Relaxed structures: F-43m GaP(110) on Cmc21 Ge2ON2(110)

4 cells of GaP(110) on 3 of Ge2ON2(110), with [001] along [1-10]; the film is strained by +0.6% and −0.3% in the plane and −0.1% along its normal. The learned potential PET-MAD placed the film on the substrate, for up to three pairs of terminations. DFT then relaxed up to 6 Å on each side of the interface, with the rest of the substrate held and the rest of the film rigid, and the same atoms of each slab alone.

The interface (40 Ga, 48 Ge, 48 N, 24 O and 40 P atoms), relaxed in r2SCAN+rVV10:
200
Lattice="0 5.4668 0 -15.3273 0 0 0 0 50.4" pbc="T T F"
N -14.592 2.428 6.741
N -9.483 2.428 6.741
N -4.374 2.428 6.741
Ge -12.966 2.766 7.168
Ge -7.857 2.766 7.168
Ge -2.748 2.766 7.168
O -12.248 4.341 7.178
O -7.139 4.341 7.178
O -2.03 4.341 7.178
N -11.974 1.556 8.015
N -6.865 1.556 8.015
N -1.756 1.556 8.015
Ge -15.279 1.735 8.246
Ge -10.17 1.735 8.246
Ge -5.061 1.735 8.246
Ge -12.754 5.447 8.492
Ge -7.645 5.447 8.492
Ge -2.536 5.447 8.492
N -14.547 0.107 8.749
N -9.438 0.107 8.749
N -4.329 0.107 8.749
O -14.951 2.779 9.662
O -9.842 2.779 9.662
O -4.733 2.779 9.662
Ge -15.309 4.463 9.999
Ge -10.199 4.463 9.999
Ge -5.09 4.463 9.999
N -11.994 4.806 10.019
N -6.885 4.806 10.019
N -1.776 4.806 10.019
N -14.55 4.809 11.628
N -9.441 4.809 11.628
N -4.332 4.809 11.628
Ge -12.757 5.132 11.654
Ge -7.648 5.132 11.654
Ge -2.538 5.132 11.654
O -12.311 1.32 12.06
O -7.202 1.32 12.06
O -2.093 1.32 12.06
N -11.995 4.025 12.899
N -6.886 4.025 12.899
N -1.777 4.025 12.899
Ge -15.311 4.192 13.175
Ge -10.202 4.192 13.175
Ge -5.093 4.192 13.175
Ge -12.757 2.423 13.359
Ge -7.648 2.423 13.359
Ge -2.538 2.423 13.359
N -14.55 2.591 13.635
N -9.441 2.591 13.635
N -4.332 2.591 13.635
O -14.866 5.295 14.474
O -9.757 5.295 14.474
O -4.647 5.295 14.474
Ge -15.311 1.484 14.88
Ge -10.202 1.484 14.88
Ge -5.093 1.484 14.88
N -11.995 1.806 14.906
N -6.886 1.806 14.906
N -1.777 1.806 14.906
N -14.55 1.789 16.517
N -9.441 1.789 16.517
N -4.332 1.789 16.517
Ge -12.757 2.111 16.543
Ge -7.648 2.111 16.543
Ge -2.538 2.111 16.543
O -12.311 3.766 16.949
O -7.202 3.766 16.949
O -2.093 3.766 16.949
N -11.995 1.004 17.788
N -6.886 1.004 17.788
N -1.777 1.004 17.788
Ge -15.311 1.171 18.064
Ge -10.202 1.171 18.064
Ge -5.093 1.171 18.064
Ge -12.757 4.87 18.248
Ge -7.648 4.87 18.248
Ge -2.538 4.87 18.248
N -14.55 5.037 18.524
N -9.441 5.037 18.524
N -4.332 5.037 18.524
O -14.866 2.275 19.363
O -9.757 2.275 19.363
O -4.647 2.275 19.363
Ge -15.311 3.93 19.768
Ge -10.202 3.93 19.768
Ge -5.093 3.93 19.768
N -6.889 4.225 19.782
N -1.782 4.229 19.768
N -11.986 4.269 19.797
N -14.543 4.235 21.401
N -9.432 4.184 21.421
N -4.355 4.249 21.431
Ge -7.641 4.476 21.429
Ge -2.551 4.56 21.387
Ge -12.733 4.465 21.463
O -2.155 0.763 21.718
O -7.008 0.575 21.929
O -12.255 0.568 22.046
N -11.947 3.263 22.587
N -1.802 3.437 22.586
N -6.902 3.35 22.658
Ge -10.166 3.309 22.862
Ge -5.128 3.576 22.947
Ge -0.002 3.558 22.902
Ge -2.567 1.843 23.039
Ge -7.613 1.722 23.104
N -9.408 1.684 23.221
Ge -12.707 1.75 23.269
N -4.389 1.941 23.302
N -14.527 1.958 23.325
O -15.198 4.693 24.257
O -9.793 4.259 24.359
O -4.899 4.615 24.463
Ge -0.057 0.95 24.621
N -1.814 1.427 24.605
Ge -5.031 0.945 24.716
Ge -9.931 0.684 24.823
N -11.791 1.227 24.801
N -6.877 1.295 24.772
Ga -13.328 3.949 25.921
P -7.516 2.181 26.126
Ga -9.654 3.36 26.136
Ga -1.831 2.569 26.212
P -11.692 2.155 26.27
P -4.056 1.923 26.576
P -14.94 1.994 26.612
Ga -5.696 3.528 26.591
P -1.869 4.575 28.032
Ga -11.496 0.677 28.145
Ga -7.688 0.765 28.13
P -9.52 4.756 28.077
Ga -15.238 0.466 28.333
P -13.303 4.657 28.264
Ga -3.703 0.51 28.433
P -5.755 4.891 28.379
P -11.405 1.99 30.119
P -7.668 2.024 30.121
Ga -9.554 3.439 30.087
Ga -1.827 3.389 30.099
P -15.281 1.971 30.158
P -3.759 2.035 30.188
Ga -13.332 3.328 30.154
Ga -5.738 3.324 30.18
Ga -15.277 0.635 32.06
Ga -11.446 0.635 32.06
Ga -7.614 0.635 32.06
Ga -3.782 0.635 32.06
P -13.361 4.735 32.06
P -9.53 4.735 32.06
P -5.698 4.735 32.06
P -1.866 4.735 32.06
P -15.277 2.001 33.98
P -11.446 2.001 33.98
P -7.614 2.001 33.98
P -3.782 2.001 33.98
Ga -13.361 3.368 33.98
Ga -9.53 3.368 33.98
Ga -5.698 3.368 33.98
Ga -1.866 3.368 33.98
Ga -15.277 0.635 35.901
Ga -11.446 0.635 35.901
Ga -7.614 0.635 35.901
Ga -3.782 0.635 35.901
P -13.361 4.735 35.901
P -9.53 4.735 35.901
P -5.698 4.735 35.901
P -1.866 4.735 35.901
P -15.277 2.001 37.821
P -11.446 2.001 37.821
P -7.614 2.001 37.821
P -3.782 2.001 37.821
Ga -13.361 3.368 37.821
Ga -9.53 3.368 37.821
Ga -5.698 3.368 37.821
Ga -1.866 3.368 37.821
Ga -15.276 0.622 39.716
Ga -11.444 0.622 39.716
Ga -7.613 0.622 39.716
Ga -3.781 0.622 39.716
P -13.362 4.712 39.753
P -9.53 4.712 39.753
P -5.698 4.712 39.753
P -1.867 4.712 39.753
P -15.279 2.004 41.642
P -11.448 2.004 41.642
P -7.616 2.004 41.642
P -3.784 2.004 41.642
Ga -13.362 3.37 41.727
Ga -9.53 3.37 41.727
Ga -5.698 3.37 41.727
Ga -1.866 3.37 41.727
Ga -15.283 0.256 43.169
Ga -11.451 0.256 43.169
Ga -7.62 0.256 43.169
Ga -3.788 0.256 43.169
P -13.368 4.582 43.77
P -9.536 4.582 43.77
P -5.704 4.582 43.77
P -1.872 4.582 43.77

The strained slab of F-43m GaP(110) alone (40 Ga and 40 P atoms), relaxed in r2SCAN+rVV10:
80
Lattice="0 5.4668 0 -15.3273 0 0 0 0 30.72" pbc="T T F"
P -11.652 2.053 6.529
P -7.82 2.052 6.531
P -3.988 2.053 6.53
P -0.157 2.052 6.53
Ga -13.568 3.194 7.132
Ga -9.735 3.194 7.132
Ga -5.905 3.194 7.132
Ga -2.072 3.194 7.131
Ga -11.648 0.841 8.574
Ga -7.815 0.839 8.574
Ga -3.982 0.84 8.574
Ga -0.151 0.84 8.574
P -13.564 4.94 8.66
P -9.734 4.94 8.66
P -5.9 4.941 8.66
P -2.069 4.94 8.659
P -11.648 2.182 10.549
P -7.815 2.182 10.549
P -3.984 2.182 10.549
P -0.151 2.182 10.549
Ga -13.562 3.558 10.584
Ga -9.729 3.557 10.585
Ga -5.898 3.558 10.585
Ga -2.066 3.558 10.585
Ga -11.647 0.838 12.48
Ga -7.815 0.838 12.48
Ga -3.983 0.838 12.48
Ga -0.151 0.838 12.48
P -13.562 4.938 12.48
P -9.731 4.938 12.48
P -5.899 4.938 12.48
P -2.067 4.938 12.48
P -11.647 2.204 14.401
P -7.815 2.204 14.401
P -3.983 2.204 14.401
P -0.151 2.204 14.401
Ga -13.562 3.571 14.401
Ga -9.731 3.571 14.401
Ga -5.899 3.571 14.401
Ga -2.067 3.571 14.401
Ga -11.647 0.838 16.321
Ga -7.815 0.838 16.321
Ga -3.983 0.838 16.321
Ga -0.151 0.838 16.321
P -13.562 4.938 16.321
P -9.731 4.938 16.321
P -5.899 4.938 16.321
P -2.067 4.938 16.321
P -11.647 2.204 18.241
P -7.815 2.204 18.241
P -3.983 2.204 18.241
P -0.151 2.204 18.241
Ga -13.562 3.571 18.241
Ga -9.731 3.571 18.241
Ga -5.899 3.571 18.241
Ga -2.067 3.571 18.241
Ga -11.646 0.825 20.137
Ga -7.814 0.825 20.137
Ga -3.982 0.825 20.137
Ga -0.15 0.825 20.137
P -13.563 4.914 20.173
P -9.731 4.914 20.173
P -5.899 4.914 20.173
P -2.068 4.914 20.173
P -11.649 2.207 22.063
P -7.817 2.207 22.063
P -3.985 2.207 22.063
P -0.153 2.207 22.063
Ga -13.563 3.572 22.148
Ga -9.731 3.572 22.148
Ga -5.899 3.572 22.148
Ga -2.067 3.572 22.148
Ga -11.652 0.459 23.59
Ga -7.821 0.459 23.59
Ga -3.989 0.459 23.59
Ga -0.157 0.459 23.59
P -13.569 4.785 24.191
P -9.737 4.785 24.191
P -5.905 4.785 24.191
P -2.073 4.785 24.191
